Relaxed structures from a DFT study of an adlayer of NH2 on Rh(111)

They can include metastable forms and reference structures, such as a clean host or a free molecule. Learned potentials proposed many of the starting structures, and made any amorphous part.

A slab (H32N16Rh64), relaxed in rev-vdW-DF2 with the first 32 atoms held:
112
Lattice="10.7803 0 0 -5.3901 9.336 0 0 0 22.5" pbc="T T F"
Rh 0 1.556 6
Rh 2.695 1.556 6
Rh 5.39 1.556 6
Rh 8.085 1.556 6
Rh -1.347 3.89 6
Rh 1.347 3.89 6
Rh 4.043 3.89 6
Rh 6.738 3.89 6
Rh -2.695 6.224 6
Rh 0 6.224 6
Rh 2.695 6.224 6
Rh 5.39 6.224 6
Rh -4.043 8.558 6
Rh -1.348 8.558 6
Rh 1.348 8.558 6
Rh 4.043 8.558 6
Rh 1.347 0.778 8.2
Rh 4.043 0.778 8.2
Rh 6.738 0.778 8.2
Rh 9.433 0.778 8.2
Rh 0 3.112 8.2
Rh 2.695 3.112 8.2
Rh 5.39 3.112 8.2
Rh 8.085 3.112 8.2
Rh -1.347 5.446 8.2
Rh 1.347 5.446 8.2
Rh 4.043 5.446 8.2
Rh 6.738 5.446 8.2
Rh -2.695 7.78 8.2
Rh 0 7.78 8.2
Rh 2.695 7.78 8.2
Rh 5.39 7.78 8.2
Rh 0.045 0.026 10.384
Rh 2.74 0.026 10.384
Rh 5.436 0.026 10.384
Rh 8.13 0.026 10.384
Rh -1.302 2.36 10.385
Rh 1.392 2.36 10.384
Rh 4.088 2.36 10.384
Rh 6.783 2.36 10.384
Rh -2.65 4.694 10.384
Rh 0.045 4.694 10.384
Rh 2.74 4.694 10.384
Rh 5.435 4.694 10.384
Rh -3.997 7.028 10.384
Rh -1.302 7.028 10.384
Rh 1.392 7.028 10.384
Rh 4.088 7.028 10.384
Rh -0.05 1.528 12.62
Rh 2.645 1.528 12.62
Rh 5.34 1.529 12.62
Rh 8.035 1.529 12.62
Rh -1.398 3.864 12.621
Rh 1.297 3.862 12.62
Rh 3.993 3.862 12.619
Rh 6.688 3.863 12.621
Rh -2.745 6.197 12.62
Rh -0.05 6.196 12.621
Rh 2.645 6.196 12.62
Rh 5.34 6.197 12.62
Rh -4.092 8.531 12.62
Rh -1.397 8.53 12.62
Rh 1.297 8.53 12.62
Rh 3.992 8.531 12.62
N 0.655 0.377 14.195
N 3.35 0.377 14.194
N 6.045 0.377 14.194
N 8.74 0.377 14.194
N -0.693 2.711 14.194
N 2.002 2.711 14.194
N 4.697 2.711 14.196
N 7.392 2.711 14.194
N -2.04 5.045 14.198
N 0.655 5.044 14.194
N 3.35 5.045 14.192
N 6.045 5.046 14.194
N -3.388 7.379 14.194
N -0.693 7.379 14.194
N 2.003 7.378 14.195
N 4.697 7.379 14.194
H 1.353 0.776 14.821
H 4.05 0.775 14.818
H 6.744 0.776 14.818
H 9.438 0.777 14.819
H 1.286 2.294 14.786
H 3.981 2.294 14.787
H 6.675 2.295 14.785
H 9.371 2.295 14.786
H 0.005 3.109 14.818
H 2.7 3.111 14.818
H 5.394 3.111 14.821
H 8.09 3.11 14.819
H -0.062 4.627 14.785
H 2.634 4.628 14.784
H 5.33 4.628 14.787
H 8.025 4.628 14.79
H -1.342 5.445 14.822
H 1.352 5.443 14.82
H 4.049 5.442 14.817
H 6.745 5.444 14.818
H -1.408 6.963 14.787
H 1.288 6.962 14.789
H 3.982 6.961 14.784
H 6.676 6.963 14.785
H -2.69 7.778 14.819
H 0.007 7.778 14.818
H 2.702 7.778 14.819
H 5.395 7.779 14.819
H -2.756 9.296 14.786
H -0.06 9.295 14.786
H 2.634 9.295 14.786
H 5.329 9.297 14.787
